Relaxed structures from a DFT study of the aqueous cleavage of the Si-N bond of Si(OH)3-NH2 (a cluster model of silicon nitride) by water (helped by HF); 3 further explicit waters

They can include metastable forms and fragments. Learned potentials proposed many of the starting structures.

The reactants' complex (1 F, 14 H, 1 N, 7 O and 1 Si atoms, singlet), relaxed in B3LYP-D4 in a continuum of water:
24
pbc="F F F"
O 3.482 -0.156 -1.366
Si 1.939 -0.062 -0.866
O 1.565 1.402 -0.344
O 1.033 -0.756 -1.997
N 1.817 -1.166 0.597
O -1.471 -1.196 -1.444
F -0.681 2.271 0.133
O -0.895 -1.437 1.26
O -1.583 0.983 2.197
O -2.375 1.374 -1.631
H 4.152 0.437 -0.993
H 0.611 1.751 -0.151
H 0.049 -0.936 -1.826
H 2.334 -0.804 1.409
H 2.192 -2.106 0.408
H -1.888 -0.3 -1.52
H 0.819 -1.301 0.908
H -1.228 1.532 1.441
H -1.193 -2.151 1.843
H -3.269 1.536 -1.296
H -1.18 -0.584 1.69
H -1.073 1.256 2.974
H -1.396 -1.357 -0.475
H -1.762 1.769 -0.952

The products' complex (1 F, 14 H, 1 N, 7 O and 1 Si atoms, singlet), relaxed in B3LYP-D4 in a continuum of water:
24
pbc="F F F"
O 2.083 -2.941 -0.225
Si 1.262 -1.529 -0.391
O 0.96 -0.897 1.098
O -0.14 -1.823 -1.169
N -1.81 -0.885 1.845
O 1.197 1.543 -2.468
F -2.15 -0.304 -0.689
O -0.909 1.935 -0.772
O 2.282 -0.585 -1.241
O 0.892 1.765 1.264
H 1.646 -3.673 0.234
H 0.995 0.096 1.201
H -0.934 -1.228 -1.013
H -0.78 -1.021 1.828
H -2.275 -1.749 2.142
H 1.774 2.32 -2.418
H -1.456 1.092 -0.758
H -2.093 -0.629 0.853
H -1.532 2.665 -0.899
H 0.417 1.763 -1.9
H 1.91 0.212 -1.708
H -2.051 -0.132 2.497
H 0.19 1.933 0.587
H 0.522 2.074 2.104

An intermediate (1 F, 14 H, 1 N, 7 O and 1 Si atoms, singlet), relaxed in B3LYP-D4 in a continuum of water:
24
pbc="F F F"
O -0.1 1.556 -0.106
Si 0.436 0.8 1.258
O -0.43 0.998 2.667
O 1.886 0 1.236
N 1.392 2.416 1.741
O 0.939 -1.76 -2.483
F 1.227 -2.314 0.041
O -2.739 -0.705 -0.412
O -0.471 -0.805 0.913
O -0.981 0.124 -2.291
H -0.447 1.026 -0.862
H -1.051 0.284 2.871
H 1.873 -0.904 0.844
H 2.087 2.67 1.032
H 0.766 3.221 1.842
H 1.079 -2.028 -1.531
H 1.896 2.321 2.628
H -1.368 -0.797 0.455
H -2.279 -0.447 -1.247
H -1.088 0.6 -3.128
H -3.133 -1.573 -0.587
H 0.134 -1.54 0.503
H 0.658 -2.568 -2.937
H -0.288 -0.575 -2.448

An intermediate (1 F, 14 H, 1 N, 7 O and 1 Si atoms, singlet), relaxed in B3LYP-D4 in a continuum of water:
24
pbc="F F F"
O 0.648 1.279 -0.856
Si 0.79 -0.382 -1.079
O 1.248 -0.998 -2.563
O 0.809 -1.372 0.245
N 2.711 -0.109 -0.762
O -0.959 -0.524 -1.415
F -2.753 0.795 -0.531
O -1.427 -1.947 1.694
O -1.955 0.709 2.128
O 0.581 1.844 1.89
H -0.201 1.673 -1.103
H 0.518 -1.211 -3.162
H -0.053 -1.622 0.66
H 3.229 -0.993 -0.789
H 2.892 0.31 0.155
H -1.287 -1.423 -1.569
H 3.138 0.506 -1.461
H -2.321 0.864 1.234
H -2.193 -2.294 1.212
H 0.684 1.743 0.917
H -1.665 -1.009 1.913
H -1.068 1.14 2.102
H -1.98 0.219 -0.91
H 0.613 2.8 2.048

An intermediate (1 F, 14 H, 1 N, 7 O and 1 Si atoms, singlet), relaxed in B3LYP-D4 in a continuum of water:
24
pbc="F F F"
O 1.625 1.536 0.726
Si 0.436 0.779 1.644
O -0.484 1.654 2.725
O 0.031 -0.793 1.294
N -0.814 1.443 0.262
O -1.382 -1.812 -2.283
F 1.567 0.301 2.822
O 1.925 0.905 -1.95
O 1.123 -1.653 -1.216
O -2.405 -1.214 0.174
H 2.508 1.488 1.122
H -0.171 1.608 3.64
H 0.857 -1.446 -0.295
H -1.777 1.129 0.418
H -0.835 2.467 0.237
H -0.555 1.131 -0.679
H -1.537 -2.709 -2.616
H -0.864 -0.966 0.904
H 2.854 1.007 -2.206
H 1.879 1.218 -1.017
H 1.469 -0.795 -1.557
H -0.441 -1.808 -1.967
H -2.866 -1.976 0.556
H -2.142 -1.495 -0.74
